Relaxed structures: I4/mmm ZrH2(101) on P21/c As2Se3(010)

11 cells of ZrH2(101) on 2 of As2Se3(010), with [3-1-3] along [100]; the film is strained by −0.5% and −3.9% in the plane and +2.2% along its normal. The learned potential PET-MAD placed the film on the substrate, for up to three pairs of terminations. DFT then relaxed up to 6 Å on each side of the interface, with the rest of the substrate held and the rest of the film rigid, and the same atoms of each slab alone.

The strained slab of I4/mmm ZrH2(101) alone (88 H and 44 Zr atoms), relaxed in r2SCAN+rVV10:
132
Lattice="8.6126 0 0 -0.1093 12.1222 0 0 0 24" pbc="T T F"
H 4.452 1.098 6.825
H 7.574 2.2 6.825
H 2.083 3.302 6.825
H 5.205 4.404 6.825
H 8.327 5.506 6.825
H 2.836 6.608 6.825
H 5.958 7.71 6.825
H 0.468 8.812 6.825
H 3.59 9.914 6.826
H 6.712 11.016 6.825
H 1.221 12.118 6.825
Zr 6.31 0.74 7.72
Zr 0.82 1.842 7.72
Zr 3.942 2.944 7.72
Zr 7.064 4.046 7.72
Zr 1.573 5.148 7.72
Zr 4.695 6.25 7.72
Zr 7.817 7.352 7.72
Zr 2.326 8.454 7.72
Zr 5.448 9.556 7.72
Zr -0.043 10.658 7.72
Zr 3.079 11.76 7.72
H 8.2 0.396 8.436
H 2.709 1.498 8.436
H 5.831 2.6 8.436
H 0.34 3.702 8.436
H 3.462 4.804 8.436
H 6.584 5.906 8.436
H 1.093 7.008 8.436
H 4.215 8.11 8.436
H 7.337 9.212 8.436
H 1.847 10.314 8.436
H 4.969 11.416 8.436
H 6.471 0.844 9.758
H 0.98 1.946 9.758
H 4.102 3.048 9.758
H 7.224 4.151 9.758
H 1.733 5.253 9.758
H 4.855 6.354 9.758
H 7.977 7.457 9.758
H 2.486 8.559 9.758
H 5.608 9.661 9.758
H 0.118 10.762 9.758
H 3.24 11.865 9.758
Zr 8.368 0.504 10.567
Zr 2.877 1.606 10.567
Zr 5.999 2.708 10.567
Zr 0.508 3.81 10.567
Zr 3.631 4.912 10.567
Zr 6.752 6.014 10.567
Zr 1.262 7.116 10.567
Zr 4.384 8.218 10.567
Zr 7.506 9.32 10.567
Zr 2.015 10.422 10.567
Zr 5.137 11.524 10.567
H 1.651 0.16 11.311
H 4.772 1.262 11.311
H 7.894 2.364 11.311
H 2.404 3.466 11.311
H 5.526 4.568 11.311
H 0.035 5.67 11.311
H 3.157 6.772 11.311
H 6.279 7.874 11.311
H 0.788 8.976 11.311
H 3.91 10.078 11.311
H 7.032 11.18 11.311
H 8.591 0.623 12.658
H 3.1 1.724 12.658
H 6.222 2.826 12.658
H 0.732 3.929 12.658
H 3.853 5.03 12.658
H 6.975 6.132 12.658
H 1.485 7.235 12.658
H 4.607 8.337 12.658
H 7.729 9.439 12.658
H 2.238 10.541 12.658
H 5.36 11.643 12.658
Zr 1.868 0.264 13.391
Zr 4.99 1.366 13.391
Zr 8.112 2.468 13.391
Zr 2.621 3.57 13.391
Zr 5.743 4.672 13.391
Zr 0.253 5.774 13.391
Zr 3.375 6.876 13.391
Zr 6.496 7.978 13.391
Zr 1.006 9.08 13.391
Zr 4.128 10.182 13.391
Zr 7.25 11.284 13.391
H 6.89 1.02 14.205
H 1.399 2.122 14.205
H 4.521 3.224 14.205
H 7.643 4.326 14.205
H 2.152 5.428 14.205
H 5.274 6.53 14.205
H 8.396 7.632 14.205
H 2.905 8.734 14.205
H 6.027 9.836 14.205
H 0.537 10.938 14.205
H 3.659 12.04 14.205
H 2.096 0.37 15.555
H 5.218 1.472 15.555
H 8.34 2.574 15.555
H 2.849 3.676 15.555
H 5.971 4.778 15.555
H 0.481 5.88 15.555
H 3.603 6.982 15.555
H 6.725 8.084 15.555
H 1.234 9.186 15.555
H 4.356 10.288 15.555
H 7.478 11.39 15.555
Zr 3.989 0.026 16.258
Zr 7.111 1.128 16.258
Zr 1.62 2.23 16.258
Zr 4.742 3.332 16.258
Zr 7.864 4.434 16.258
Zr 2.373 5.536 16.258
Zr 5.495 6.638 16.258
Zr 0.004 7.74 16.258
Zr 3.126 8.842 16.258
Zr 6.248 9.944 16.258
Zr 0.757 11.046 16.258
H 0.358 0.765 17.149
H 3.48 1.867 17.149
H 6.602 2.969 17.149
H 1.111 4.071 17.149
H 4.233 5.173 17.149
H 7.355 6.275 17.149
H 1.864 7.377 17.149
H 4.986 8.479 17.149
H 8.108 9.581 17.149
H 2.617 10.683 17.149
H 5.739 11.785 17.149
